Relaxed crystal structures

FeBr3 (R-3c), relaxed in r2SCAN+rVV10:
{"group": "R-3c", "cell": {"a": 6.342, "c": 17.28}, "sites": [["Fe", "6b", 0, 0, 0], ["Br", "18e", 0.6572, 0, 0.25]]}

FeBrF2 (P4/nmm), relaxed in r2SCAN+rVV10:
{"group": "P4/nmm", "origin": 2, "cell": {"a": 5.285, "c": 5.501}, "sites": [["Fe", "2c", 0.25, 0.25, 0.0792], ["Br", "2c", 0.25, 0.25, 0.4978], ["F", "4d", 0, 0, 0]]}

FeClF2 (P4212), relaxed in r2SCAN+rVV10:
{"group": "P42_12", "cell": {"a": 5.297, "c": 4.737}, "sites": [["Fe", "2c", 0, 0.5, 0.0199], ["Cl", "2c", 0, 0.5, 0.5038], ["F", "4e", 0.3037, 0.3037, 0]]}

FeI2F (P42/mmc), relaxed in r2SCAN+rVV10:
{"group": "P4_2/mmc", "cell": {"a": 3.912, "c": 13.955}, "sites": [["Fe", "2a", 0, 0, 0], ["F", "2c", 0, 0.5, 0], ["I", "4i", 0, 0.5, 0.3604]]}

FeBr2F (P42/mmc), relaxed in r2SCAN+rVV10:
{"group": "P4_2/mmc", "cell": {"a": 3.785, "c": 12.404}, "sites": [["Fe", "2a", 0, 0, 0], ["F", "2c", 0, 0.5, 0], ["Br", "4i", 0, 0.5, 0.36]]}

FeIBrF (P-4m2), relaxed in r2SCAN+rVV10:
{"group": "P-4m2", "cell": {"a": 3.853, "c": 13.106}, "sites": [["Fe", "2e", 0, 0, 0.2295], ["F", "2g", 0, 0.5, 0.229], ["Br", "2g", 0, 0.5, 0.8976], ["I", "2g", 0, 0.5, 0.6178]]}

FeIClF (P42mc), relaxed in r2SCAN+rVV10:
{"group": "P4_2mc", "cell": {"a": 3.818, "c": 12.573}, "sites": [["Fe", "2a", 0, 0, 0], ["F", "2c", 0, 0.5, -0.0061], ["Cl", "2c", 0, 0.5, 0.3812], ["I", "2c", 0, 0.5, 0.6599]]}

FeIBrF (P42mc), relaxed in r2SCAN+rVV10:
{"group": "P4_2mc", "cell": {"a": 3.85, "c": 13.203}, "sites": [["Fe", "2a", 0, 0, 0], ["F", "2c", 0, 0.5, -0.0023], ["Br", "2c", 0, 0.5, 0.3716], ["I", "2c", 0, 0.5, 0.6508]]}
